Relaxed structures: P63/mmc Ta2AlC(0001) on R-3m CaCN2(01-12)

12 cells of Ta2AlC(0001) on 5 of CaCN2(01-12), with [1-210] along [4-3-11]; the film is strained by +2.8% and −1.9% in the plane and +0.1% along its normal. The learned potential PET-MAD placed the film on the substrate, for up to three pairs of terminations. DFT then relaxed up to 6 Å on each side of the interface, with the rest of the substrate held and the rest of the film rigid, and the same atoms of each slab alone.

The interface (24 Al, 59 C, 35 Ca, 70 N and 48 Ta atoms), relaxed in r2SCAN+rVV10:
236
Lattice="-7.3338 5.3789 0 -3.6669 -10.7578 0 0 0 46.08" pbc="T T F"
N -5.499 -9.076 6.813
N -9.165 -3.698 6.813
N -5.499 -3.697 6.813
N -1.832 -3.697 6.813
N -5.499 1.681 6.813
C -9.165 -4.857 7.178
C -5.498 -4.857 7.178
C -1.831 -4.857 7.178
C -5.498 0.521 7.178
C -1.831 0.521 7.178
Ca -7.33 -7.609 7.255
Ca -3.664 -7.609 7.255
Ca -7.33 -2.231 7.255
Ca -3.664 -2.231 7.255
Ca -7.33 3.148 7.255
N -9.164 -6.034 7.568
N -5.497 -6.034 7.568
N -9.164 -0.655 7.568
N -5.497 -0.655 7.568
N -1.83 -0.655 7.568
N -7.334 -7.792 9.655
N -3.667 -7.792 9.655
N -7.334 -2.413 9.655
N -3.667 -2.413 9.655
N -7.334 2.966 9.655
C -3.667 -8.927 10.116
Ca -9.166 -6.234 10.075
Ca -5.499 -6.234 10.075
C -7.334 -3.548 10.116
C -3.667 -3.548 10.116
Ca -9.165 -0.855 10.075
Ca -5.499 -0.855 10.075
Ca -1.832 -0.855 10.075
C -7.334 1.831 10.116
C -3.667 1.831 10.116
N -3.666 -10.062 10.577
N -7.333 -4.683 10.577
N -3.666 -4.683 10.577
N -7.333 0.696 10.577
N -3.666 0.696 10.577
N -9.167 -6.558 12.535
N -5.5 -6.558 12.535
N -9.167 -1.179 12.535
N -5.5 -1.179 12.535
N -1.833 -1.179 12.535
Ca -3.667 -10.379 13.019
C -5.5 -7.689 13.019
Ca -7.334 -5 13.019
Ca -3.667 -5 13.019
C -9.167 -2.31 13.019
C -5.5 -2.31 13.019
C -1.834 -2.31 13.019
Ca -7.334 0.379 13.019
Ca -3.667 0.379 13.019
C -5.5 3.069 13.019
N -5.5 -8.82 13.504
N -9.167 -3.441 13.504
N -5.5 -3.441 13.504
N -1.834 -3.441 13.504
N -5.5 1.938 13.504
N -3.667 -10.687 15.455
N -7.334 -5.308 15.455
N -3.667 -5.308 15.455
N -7.334 0.071 15.455
N -3.667 0.071 15.455
Ca -5.5 -9.129 15.939
C -7.334 -6.439 15.939
C -3.667 -6.439 15.939
Ca -9.167 -3.75 15.939
Ca -5.5 -3.75 15.939
Ca -1.834 -3.75 15.939
C -7.334 -1.06 15.939
C -3.667 -1.06 15.939
Ca -5.5 1.629 15.939
C -7.334 4.319 15.939
N -7.334 -7.57 16.423
N -3.667 -7.57 16.423
N -7.334 -2.191 16.423
N -3.667 -2.191 16.423
N -7.334 3.188 16.423
N -9.167 -4.058 18.374
N -5.5 -4.058 18.374
N -1.833 -4.058 18.374
N -5.5 1.321 18.374
N -1.833 1.321 18.374
Ca -7.334 -7.879 18.858
Ca -3.667 -7.879 18.858
C -9.167 -5.189 18.858
C -5.5 -5.189 18.858
C -1.834 -5.189 18.858
Ca -7.334 -2.5 18.858
Ca -3.667 -2.5 18.858
C -5.5 0.19 18.858
C -1.833 0.19 18.858
Ca -7.334 2.879 18.858
N -9.167 -6.32 19.342
N -5.5 -6.32 19.342
N -9.167 -0.941 19.342
N -5.5 -0.941 19.342
N -1.833 -0.941 19.342
N -3.661 2.619 21.207
N -3.617 -8.165 21.29
N -7.328 -2.861 21.342
N -3.641 -2.845 21.325
N -7.379 2.587 21.27
C -3.679 1.474 21.642
C -3.6 -9.303 21.75
Ca -9.131 -1.236 21.74
Ca -1.843 -1.183 21.698
C -7.349 1.455 21.737
Ca -9.164 -6.692 21.778
Ca -5.498 -6.71 21.836
C -3.66 -3.961 21.828
C -7.321 -3.977 21.85
Ca -5.47 -1.293 21.934
N -3.69 0.344 22.105
N -3.591 -10.439 22.21
N -7.322 0.325 22.217
N -3.679 -5.086 22.333
N -7.31 -5.1 22.359
N -1.919 -1.131 24.049
N -5.54 3.504 24.104
N -5.555 -7.301 24.207
N -9.034 -1.487 24.201
N -5.327 -1.108 24.353
Ca -3.617 0.607 24.529
Ca -10.814 -5.444 24.597
Ca -7.303 0.276 24.612
Ca -7.422 -5.704 24.657
Ca -3.748 -5.66 24.65
C -9.124 -2.6 24.698
C -1.811 -2.177 24.656
N -9.219 -3.731 25.187
N -1.664 -3.247 25.261
C -5.685 3.21 25.343
C -5.303 -7.69 25.415
C -4.927 -1.474 25.524
N -5.333 1.991 26.045
N -5.524 -8.953 26.075
N -4.855 -2.695 26.194
Ta -9.354 -3.812 27.431
Ta -1.421 -2.932 27.398
Ta -6.029 3.796 27.424
Ta -4.578 -7.312 27.455
Ta -4.28 -4.169 27.545
Ta -3.965 -1.112 27.543
Ta -1.244 0.308 27.521
Ta -3.633 2.074 27.529
Ta -6.638 -2.403 27.583
Ta -9.125 -0.64 27.614
Ta -6.325 0.785 27.594
Ta -6.981 -5.578 27.707
C -3.812 -8.999 28.685
C -3.182 -2.724 28.739
C -7.8 3.984 28.697
C -6.257 -7.237 28.808
C -3.517 -5.866 28.8
C -8.749 -5.412 28.779
C -5.96 -4.045 28.813
C -8.442 -2.295 28.755
C -5.655 -0.917 28.802
C -2.921 0.44 28.771
C -8.099 0.876 28.774
C -5.369 2.233 28.844
Ta -5.546 -8.848 30.014
Ta -2.829 -7.533 30.006
Ta -8.017 -7.045 30.043
Ta -5.241 -5.719 30.047
Ta -10.465 -5.276 29.973
Ta -2.509 -4.359 30.012
Ta -7.72 -3.9 30.034
Ta -4.952 -2.571 30.04
Ta -2.197 -1.232 29.97
Ta -7.406 -0.781 30.03
Ta -4.632 0.561 30.041
Ta -7.116 2.381 30.028
Al -4.586 -7.367 32.247
Al -7.03 -5.574 32.247
Al -4.28 -4.229 32.247
Al -9.475 -3.781 32.247
Al -1.53 -2.885 32.247
Al -6.725 -2.436 32.247
Al -3.974 -1.092 32.247
Al -9.169 -0.643 32.247
Al -1.224 0.253 32.247
Al -6.419 0.701 32.247
Al -3.669 2.046 32.247
Al -6.113 3.839 32.247
Ta -5.583 -8.857 34.472
Ta -2.833 -7.512 34.472
Ta -8.027 -7.064 34.472
Ta -5.277 -5.719 34.472
Ta -10.472 -5.271 34.472
Ta -2.527 -4.375 34.472
Ta -7.722 -3.926 34.472
Ta -4.972 -2.582 34.472
Ta -2.221 -1.237 34.472
Ta -7.416 -0.789 34.472
Ta -4.666 0.556 34.472
Ta -7.111 2.349 34.472
C -3.843 -9.005 35.732
C -6.287 -7.212 35.732
C -3.537 -5.867 35.732
C -8.732 -5.419 35.732
C -5.982 -4.074 35.732
C -3.232 -2.73 35.732
C -8.426 -2.282 35.732
C -0.481 -1.385 35.732
C -5.676 -0.937 35.732
C -2.926 0.408 35.732
C -8.121 0.856 35.732
C -5.371 2.201 35.732
Ta -4.543 -7.36 36.977
Ta -6.988 -5.567 36.977
Ta -4.238 -4.222 36.977
Ta -9.432 -3.774 36.977
Ta -1.488 -2.877 36.977
Ta -6.682 -2.429 36.977
Ta -3.932 -1.084 36.977
Ta -9.127 -0.636 36.977
Ta -1.182 0.26 36.977
Ta -6.377 0.709 36.977
Ta -3.626 2.053 36.977
Ta -6.071 3.846 36.977
Al -5.56 -8.849 39.196
Al -2.81 -7.504 39.196
Al -8.005 -7.056 39.196
Al -5.255 -5.711 39.196
Al -10.449 -5.263 39.196
Al -2.504 -4.367 39.196
Al -7.699 -3.918 39.196
Al -4.949 -2.574 39.196
Al -2.199 -1.229 39.196
Al -7.394 -0.781 39.196
Al -4.643 0.564 39.196
Al -7.088 2.357 39.196

The strained slab of P63/mmc Ta2AlC(0001) alone (24 Al, 24 C and 48 Ta atoms), relaxed in r2SCAN+rVV10:
96
Lattice="-7.3338 5.3789 0 -3.6669 -10.7578 0 0 0 25.6" pbc="T T F"
Ta -4.392 -7.384 7.002
Ta -6.836 -5.591 7.002
Ta -4.086 -4.246 7.002
Ta -9.281 -3.798 7.002
Ta -1.336 -2.901 7.002
Ta -6.531 -2.453 7.002
Ta -3.781 -1.108 7.002
Ta -8.975 -0.66 7.002
Ta -1.03 0.236 7.002
Ta -6.225 0.685 7.002
Ta -3.475 2.029 7.002
Ta -5.92 3.822 7.002
C -3.691 -9.028 8.198
C -6.136 -7.236 8.198
C -3.386 -5.891 8.198
C -8.58 -5.443 8.198
C -5.83 -4.098 8.198
C -3.08 -2.753 8.198
C -8.275 -2.305 8.198
C -5.525 -0.96 8.198
C -2.774 0.385 8.198
C -7.969 0.833 8.198
C -5.219 2.178 8.198
C -7.664 3.97 8.198
Ta -5.436 -8.883 9.457
Ta -2.686 -7.539 9.457
Ta -7.88 -7.09 9.457
Ta -5.13 -5.746 9.457
Ta -10.325 -5.297 9.457
Ta -2.38 -4.401 9.457
Ta -7.575 -3.953 9.457
Ta -4.825 -2.608 9.457
Ta -2.074 -1.263 9.457
Ta -7.269 -0.815 9.457
Ta -4.519 0.53 9.457
Ta -6.964 2.323 9.457
Al -4.455 -7.401 11.693
Al -6.899 -5.608 11.693
Al -4.149 -4.263 11.693
Al -9.344 -3.815 11.693
Al -1.399 -2.919 11.693
Al -6.594 -2.47 11.693
Al -3.844 -1.126 11.693
Al -9.039 -0.677 11.693
Al -1.093 0.219 11.693
Al -6.288 0.667 11.693
Al -3.538 2.012 11.693
Al -5.983 3.805 11.693
Ta -5.452 -8.891 13.918
Ta -2.702 -7.546 13.918
Ta -7.896 -7.098 13.918
Ta -5.146 -5.753 13.918
Ta -10.341 -5.305 13.918
Ta -2.396 -4.409 13.918
Ta -7.591 -3.96 13.918
Ta -4.841 -2.616 13.918
Ta -2.091 -1.271 13.918
Ta -7.285 -0.823 13.918
Ta -4.535 0.522 13.918
Ta -6.98 2.315 13.918
C -3.712 -9.039 15.178
C -6.157 -7.246 15.178
C -3.407 -5.901 15.178
C -8.601 -5.453 15.178
C -5.851 -4.108 15.178
C -3.101 -2.764 15.178
C -8.296 -2.315 15.178
C -5.545 -0.971 15.178
C -2.795 0.374 15.178
C -7.99 0.822 15.178
C -5.24 2.167 15.178
C -7.684 3.96 15.178
Ta -4.413 -7.394 16.423
Ta -6.857 -5.601 16.423
Ta -4.107 -4.256 16.423
Ta -9.302 -3.808 16.423
Ta -1.357 -2.911 16.423
Ta -6.552 -2.463 16.423
Ta -3.801 -1.118 16.423
Ta -8.996 -0.67 16.423
Ta -1.051 0.226 16.423
Ta -6.246 0.675 16.423
Ta -3.496 2.019 16.423
Ta -5.94 3.812 16.423
Al -5.429 -8.883 18.641
Al -2.679 -7.538 18.641
Al -7.874 -7.09 18.641
Al -5.124 -5.745 18.641
Al -10.319 -5.297 18.641
Al -2.374 -4.401 18.641
Al -7.568 -3.952 18.641
Al -4.818 -2.608 18.641
Al -2.068 -1.263 18.641
Al -7.263 -0.815 18.641
Al -4.513 0.53 18.641
Al -6.957 2.323 18.641

The interface (24 Al, 59 C, 35 Ca, 70 N and 48 Ta atoms), relaxed in r2SCAN+rVV10:
236
Lattice="-7.3338 5.3789 0 -3.6669 -10.7578 0 0 0 46.08" pbc="T T F"
N -5.499 -9.076 6.785
N -9.165 -3.698 6.785
N -5.499 -3.697 6.785
N -1.832 -3.697 6.785
N -5.499 1.681 6.785
C -9.165 -4.857 7.15
C -5.498 -4.857 7.15
C -1.831 -4.857 7.15
C -5.498 0.521 7.15
C -1.831 0.521 7.15
Ca -7.33 -7.609 7.227
Ca -3.664 -7.609 7.227
Ca -7.33 -2.231 7.227
Ca -3.664 -2.231 7.227
Ca -7.33 3.148 7.227
N -9.164 -6.034 7.54
N -5.497 -6.034 7.54
N -9.164 -0.655 7.54
N -5.497 -0.655 7.54
N -1.83 -0.655 7.54
N -7.334 -7.792 9.627
N -3.667 -7.792 9.627
N -7.334 -2.413 9.627
N -3.667 -2.413 9.627
N -7.334 2.966 9.627
Ca -9.166 -6.234 10.047
Ca -5.499 -6.234 10.047
Ca -9.165 -0.855 10.047
Ca -5.499 -0.855 10.047
Ca -1.832 -0.855 10.047
C -3.667 -8.927 10.088
C -7.334 -3.548 10.088
C -3.667 -3.548 10.088
C -7.334 1.831 10.088
C -3.667 1.831 10.088
N -3.666 -10.062 10.549
N -7.333 -4.683 10.549
N -3.666 -4.683 10.549
N -7.333 0.696 10.549
N -3.666 0.696 10.549
N -9.167 -6.558 12.507
N -5.5 -6.558 12.507
N -9.167 -1.179 12.507
N -5.5 -1.179 12.507
N -1.833 -1.179 12.507
Ca -3.667 -10.379 12.992
C -5.5 -7.689 12.992
Ca -7.334 -5 12.992
Ca -3.667 -5 12.992
C -9.167 -2.31 12.992
C -5.5 -2.31 12.992
C -1.834 -2.31 12.992
Ca -7.334 0.379 12.992
Ca -3.667 0.379 12.992
C -5.5 3.069 12.992
N -5.5 -8.82 13.476
N -9.167 -3.441 13.476
N -5.5 -3.441 13.476
N -1.834 -3.441 13.476
N -5.5 1.938 13.476
N -3.667 -10.687 15.427
N -7.334 -5.308 15.427
N -3.667 -5.308 15.427
N -7.334 0.071 15.427
N -3.667 0.071 15.427
Ca -5.5 -9.129 15.911
C -7.334 -6.439 15.911
C -3.667 -6.439 15.911
Ca -9.167 -3.75 15.911
Ca -5.5 -3.75 15.911
Ca -1.834 -3.75 15.911
C -7.334 -1.06 15.911
C -3.667 -1.06 15.911
Ca -5.5 1.629 15.911
C -7.334 4.319 15.911
N -7.334 -7.57 16.395
N -3.667 -7.57 16.395
N -7.334 -2.191 16.395
N -3.667 -2.191 16.395
N -7.334 3.188 16.395
N -9.167 -4.058 18.346
N -5.5 -4.058 18.346
N -1.833 -4.058 18.346
N -5.5 1.321 18.346
N -1.833 1.321 18.346
Ca -7.334 -7.879 18.83
Ca -3.667 -7.879 18.83
C -9.167 -5.189 18.83
C -5.5 -5.189 18.83
C -1.834 -5.189 18.83
Ca -7.334 -2.5 18.83
Ca -3.667 -2.5 18.83
C -5.5 0.19 18.83
C -1.833 0.19 18.83
Ca -7.334 2.879 18.83
N -9.167 -6.32 19.314
N -5.5 -6.32 19.314
N -9.167 -0.941 19.314
N -5.5 -0.941 19.314
N -1.833 -0.941 19.314
N -3.672 -8.179 21.249
N -3.678 2.617 21.247
N -7.329 -2.893 21.297
N -3.62 -2.801 21.257
N -7.329 2.571 21.264
C -3.682 -3.937 21.719
Ca -5.466 -1.281 21.748
Ca -9.161 -1.218 21.708
Ca -1.807 -1.212 21.744
C -7.286 1.423 21.702
C -3.671 1.49 21.734
C -3.631 -9.284 21.778
Ca -9.177 -6.623 21.752
Ca -5.508 -6.625 21.751
C -7.339 -3.967 21.891
N -7.243 0.277 22.137
N -3.747 -5.072 22.182
N -3.66 0.369 22.231
N -3.596 -10.394 22.309
N -7.345 -5.053 22.481
N -9.204 -1.592 24.044
N -1.834 -1.369 24.147
N -5.575 3.591 24.13
N -5.444 -7.119 24.163
C -1.782 -2.607 24.248
N -5.397 -1.494 24.152
N -1.731 -3.812 24.316
Ca -3.58 -5.245 24.633
Ca -7.38 -0.048 24.608
Ca -10.967 -5.391 24.726
Ca -3.589 0.139 24.659
C -5.366 -8.141 24.819
Ca -7.377 -5.76 24.831
C -9.368 -2.496 24.84
C -4.996 -2.373 24.901
C -5.768 2.652 24.888
N -5.316 -9.201 25.464
N -4.57 -3.263 25.635
N -5.949 1.667 25.616
N -9.533 -3.411 25.655
Al -5.28 -9.344 27.472
Al -6.41 1.628 27.544
Al -4.72 -6.338 27.599
Al -9.81 -6.103 27.635
Al -1.92 -5.248 27.576
Al -4.486 -3.286 27.555
Al -9.568 -2.984 27.563
Al -1.646 -1.807 27.611
Al -6.92 -1.411 27.638
Al -7.494 -7.539 27.689
Al -7.06 -4.688 27.685
Al -4.016 -0.309 27.661
Ta -4.048 -8.088 29.739
Ta -8.308 1.758 29.74
Ta -3.724 -4.943 29.814
Ta -8.919 -4.525 29.807
Ta -6.166 -3.146 29.813
Ta -3.417 -1.84 29.83
Ta -8.635 -1.389 29.83
Ta -0.688 -0.442 29.811
Ta -5.863 -0.016 29.814
Ta -3.136 1.331 29.786
Ta -5.572 3.109 29.846
Ta -6.464 -6.286 29.908
C -3.337 -9.711 31.035
C -3.046 -6.592 31.049
C -2.423 -0.308 31.046
C -7.619 0.133 31.042
C -7.327 3.281 31.037
C -5.768 -7.948 31.059
C -8.23 -6.142 31.087
C -5.461 -4.777 31.082
C -2.701 -3.462 31.05
C -7.913 -3.011 31.058
C -5.168 -1.65 31.061
C -4.864 1.475 31.069
Ta -5.075 -9.567 32.298
Ta -7.52 -7.782 32.322
Ta -4.758 -6.429 32.323
Ta -9.974 -5.976 32.308
Ta -2.017 -5.085 32.302
Ta -7.211 -4.628 32.321
Ta -4.453 -3.283 32.311
Ta -9.668 -2.844 32.291
Ta -1.714 -1.946 32.305
Ta -6.907 -1.493 32.31
Ta -4.151 -0.152 32.309
Ta -6.617 1.642 32.296
Al -4.098 -8.084 34.533
Al -6.543 -6.291 34.533
Al -3.793 -4.947 34.533
Al -8.987 -4.498 34.533
Al -6.237 -3.154 34.533
Al -3.487 -1.809 34.533
Al -8.682 -1.361 34.533
Al -0.737 -0.464 34.533
Al -5.931 -0.016 34.533
Al -3.181 1.329 34.533
Al -8.376 1.777 34.533
Al -5.626 3.122 34.533
Ta -5.096 -9.571 36.736
Ta -7.54 -7.778 36.736
Ta -4.79 -6.434 36.736
Ta -9.985 -5.985 36.736
Ta -2.04 -5.089 36.736
Ta -7.234 -4.641 36.736
Ta -4.484 -3.296 36.736
Ta -9.679 -2.847 36.736
Ta -1.734 -1.951 36.736
Ta -6.929 -1.503 36.736
Ta -4.179 -0.158 36.736
Ta -6.623 1.635 36.736
C -3.351 -9.719 37.99
C -5.796 -7.926 37.99
C -3.046 -6.581 37.99
C -8.24 -6.133 37.99
C -5.49 -4.788 37.99
C -2.74 -3.443 37.99
C -7.935 -2.995 37.99
C -5.185 -1.65 37.99
C -2.434 -0.306 37.99
C -7.629 0.143 37.99
C -4.879 1.487 37.99
C -7.324 3.28 37.99
Ta -4.065 -8.075 39.267
Ta -6.509 -6.282 39.267
Ta -3.759 -4.938 39.267
Ta -8.954 -4.489 39.267
Ta -6.204 -3.145 39.267
Ta -3.454 -1.8 39.267
Ta -8.648 -1.352 39.267
Ta -0.704 -0.455 39.267
Ta -5.898 -0.007 39.267
Ta -3.148 1.338 39.267
Ta -8.343 1.786 39.267
Ta -5.593 3.131 39.267

The strained slab of P63/mmc Ta2AlC(0001) alone (24 Al, 24 C and 48 Ta atoms), relaxed in r2SCAN+rVV10:
96
Lattice="-7.3338 5.3789 0 -3.6669 -10.7578 0 0 0 25.6" pbc="T T F"
Al -4.982 -9.598 6.965
Al -7.427 -7.805 6.965
Al -4.677 -6.46 6.965
Al -9.872 -6.012 6.965
Al -1.927 -5.116 6.965
Al -7.122 -4.668 6.965
Al -4.372 -3.322 6.965
Al -9.566 -2.875 6.965
Al -1.621 -1.978 6.965
Al -6.816 -1.53 6.965
Al -4.065 -0.184 6.965
Al -6.51 1.609 6.965
Ta -3.981 -8.117 9.191
Ta -6.425 -6.324 9.191
Ta -3.675 -4.979 9.191
Ta -8.87 -4.531 9.191
Ta -6.12 -3.186 9.191
Ta -3.369 -1.841 9.191
Ta -8.564 -1.393 9.191
Ta -0.619 -0.496 9.191
Ta -5.814 -0.048 9.191
Ta -3.064 1.297 9.191
Ta -8.258 1.745 9.191
Ta -5.508 3.09 9.191
C -5.732 -7.959 10.437
C -2.982 -6.614 10.437
C -8.177 -6.166 10.437
C -5.426 -4.821 10.437
C -10.621 -4.373 10.437
C -2.676 -3.477 10.437
C -7.871 -3.028 10.437
C -5.121 -1.684 10.437
C -2.371 -0.339 10.437
C -7.565 0.109 10.437
C -4.815 1.454 10.437
C -7.26 3.247 10.437
Ta -5.031 -9.593 11.687
Ta -7.475 -7.8 11.687
Ta -4.725 -6.455 11.687
Ta -9.92 -6.007 11.687
Ta -1.975 -5.111 11.687
Ta -7.17 -4.662 11.687
Ta -4.42 -3.318 11.687
Ta -9.614 -2.869 11.687
Ta -1.669 -1.973 11.687
Ta -6.864 -1.525 11.687
Ta -4.114 -0.18 11.687
Ta -6.559 1.613 11.687
Al -4.044 -8.113 13.908
Al -6.489 -6.32 13.908
Al -3.739 -4.975 13.908
Al -8.933 -4.527 13.908
Al -6.183 -3.182 13.908
Al -3.433 -1.837 13.908
Al -8.628 -1.389 13.908
Al -0.683 -0.493 13.908
Al -5.878 -0.044 13.908
Al -3.127 1.3 13.908
Al -8.322 1.749 13.908
Al -5.572 3.093 13.908
Ta -5.042 -9.6 16.112
Ta -7.486 -7.807 16.112
Ta -4.736 -6.462 16.112
Ta -9.931 -6.014 16.112
Ta -1.986 -5.117 16.112
Ta -7.181 -4.669 16.112
Ta -4.43 -3.324 16.112
Ta -9.625 -2.876 16.112
Ta -1.68 -1.98 16.112
Ta -6.875 -1.531 16.112
Ta -4.125 -0.187 16.112
Ta -6.569 1.606 16.112
C -5.742 -7.954 17.365
C -2.992 -6.61 17.365
C -8.186 -6.161 17.365
C -5.436 -4.816 17.365
C -10.631 -4.368 17.365
C -2.686 -3.472 17.365
C -7.881 -3.024 17.365
C -5.13 -1.679 17.365
C -2.38 -0.334 17.365
C -7.575 0.114 17.365
C -4.825 1.459 17.365
C -7.27 3.252 17.365
Ta -4.011 -8.104 18.642
Ta -6.455 -6.311 18.642
Ta -3.705 -4.966 18.642
Ta -8.9 -4.518 18.642
Ta -6.15 -3.173 18.642
Ta -3.4 -1.828 18.642
Ta -8.594 -1.38 18.642
Ta -0.649 -0.484 18.642
Ta -5.844 -0.035 18.642
Ta -3.094 1.309 18.642
Ta -8.289 1.758 18.642
Ta -5.539 3.102 18.642
